Relaxed crystal structures

KCu2VSe4 (Ama2), relaxed in PBE:
{"group": "Ama2", "cell": {"a": 7.74, "b": 18.927, "c": 5.615}, "sites": [["K", "4b", 0.25, 0.186, 0], ["Cu", "4a", 0, 0, 0.2475], ["Cu", "4b", 0.25, 0.3924, 0.2319], ["V", "4b", 0.25, 0.393, 0.7326], ["Se", "4b", 0.25, 0.2928, 0.4996], ["Se", "4b", 0.25, 0.4954, 0.489], ["Se", "8c", -0.0024, 0.109, 0.4699]]}

KCu2TaSe4 (Ama2), relaxed in PBE:
{"group": "Ama2", "cell": {"a": 7.848, "b": 19.389, "c": 5.73}, "sites": [["K", "4b", 0.25, 0.1845, 0], ["Cu", "4a", 0, 0, 0.2497], ["Cu", "4b", 0.25, 0.3941, 0.2349], ["Ta", "4b", 0.25, 0.3925, 0.7351], ["Se", "4b", 0.25, 0.2914, 0.4872], ["Se", "4b", 0.25, 0.497, 0.4891], ["Se", "8c", 0.0033, 0.1063, 0.4819]]}

CuInP2Se6 (P31c), relaxed in PBE:
{"group": "P31c", "cell": {"a": 6.505, "c": 15.148}, "sites": [["In", "2a", 0, 0, 0.24], ["Cu", "2b", "2/3", "1/3", 0.3524], ["P", "2b", "1/3", "2/3", 0.18], ["P", "2b", "1/3", "2/3", 0.3304], ["Se", "6c", 0.3535, 0.3517, 0.1404], ["Se", "6c", 0.6765, 0.697, 0.3759]]}

SrCu2SiSe4 (Ama2), relaxed in PBE:
{"group": "Ama2", "cell": {"a": 10.752, "b": 10.853, "c": 6.547}, "sites": [["Sr", "4a", 0, 0, 0], ["Cu", "8c", 0.1291, 0.2833, 0.9074], ["Si", "4b", 0.25, 0.1449, 0.4023], ["Se", "4b", 0.25, 0.9529, 0.2486], ["Se", "4b", 0.25, 0.1095, 0.7493], ["Se", "8c", 0.0811, 0.2498, 0.2673]]}

CuScP2Se6 (P31c), relaxed in PBE:
{"group": "P31c", "cell": {"a": 6.5, "c": 15.321}, "sites": [["Sc", "2a", 0, 0, 0.246], ["Cu", "2b", "2/3", "1/3", 0.3406], ["P", "2b", "1/3", "2/3", 0.1757], ["P", "2b", "1/3", "2/3", 0.3229], ["Se", "6c", 0.3045, 0.3272, 0.1358], ["Se", "6c", 0.6742, 0.6966, 0.3702]]}

TmCuP2Se6 (P31c), relaxed in PBE:
{"group": "P31c", "cell": {"a": 6.566, "c": 15.339}, "sites": [["Tm", "2a", 0, 0, 0.246], ["Cu", "2b", "2/3", "1/3", 0.3441], ["P", "2b", "1/3", "2/3", 0.1792], ["P", "2b", "1/3", "2/3", 0.3275], ["Se", "6c", 0.344, 0.3503, 0.1402], ["Se", "6c", 0.6672, 0.6899, 0.3759]]}

Cu4TiSe4 (R3m), relaxed in PBE:
{"group": "R3m", "cell": {"a": 7.949, "c": 10.166}, "sites": [["Ti", "3a", 0, 0, 0], ["Cu", "9b", -0.1687, 0.1687, 0.1667], ["Cu", "3a", 0, 0, 0.6941], ["Se", "3a", 0, 0, 0.2366], ["Se", "9b", -0.1687, 0.1687, -0.0795]]}

Cu3TiSe3I (R3m), relaxed in PBE:
{"group": "R3m", "cell": {"a": 8.338, "c": 9.822}, "sites": [["Ti", "3a", 0, 0, 0], ["Cu", "9b", -0.176, 0.176, 0.1608], ["I", "3a", 0, 0, 0.272], ["Se", "9b", -0.1577, 0.1577, -0.0836]]}

Na2Cu2TiSe4 (Cm), relaxed in PBE:
{"group": "Cm", "cell": {"a": 8.073, "b": 8.176, "c": 6.741, "beta": 107.6}, "sites": [["Ti", "2a", 0, 0, 0], ["Cu", "4b", 0.2525, 0.2496, 0.0084], ["Se", "2a", 0.2997, 0, 0.2279], ["Se", "2a", 0.8143, 0, 0.2255], ["Se", "4b", 0.9479, 0.2445, 0.7923], ["Na", "4b", 0.1099, 0.2513, 0.4396]]}

K2Cu2TiSe4 (Cm), relaxed in PBE:
{"group": "Cm", "cell": {"a": 8.286, "b": 8.306, "c": 7.318, "beta": 106.5}, "sites": [["Ti", "2a", 0, 0, 0], ["Cu", "4b", 0.2515, 0.2499, 0.0055], ["Se", "2a", 0.29, 0, 0.2025], ["Se", "2a", 0.8111, 0, 0.2013], ["Se", "4b", 0.9537, 0.2439, 0.8149], ["K", "4b", 0.1121, 0.2576, 0.4488]]}

Na2Cu2TiSe4 (Pm), relaxed in PBE:
{"group": "Pm", "cell": {"a": 8.036, "b": 8.191, "c": 6.759, "beta": 107.6}, "sites": [["Ti", "1a", 0, 0, 0.99], ["Ti", "1b", 0.5002, 0.5, 0.0012], ["Cu", "2c", 0.2484, 0.2518, 0.9958], ["Cu", "2c", 0.7536, 0.2514, 0.002], ["Se", "1a", 0.3, 0, 0.2079], ["Se", "1a", 0.814, 0, 0.2122], ["Se", "1b", 0.3059, 0.5, 0.2127], ["Se", "1b", 0.8024, 0.5, 0.2185], ["Se", "2c", 0.9418, 0.2418, 0.7743], ["Se", "2c", 0.4478, 0.2602, 0.7817], ["Na", "2c", 0.1102, 0.2516, 0.4237], ["Na", "1a", 0.6334, 0, 0.5634], ["Na", "1b", 0.6485, 0.5, 0.5726]]}
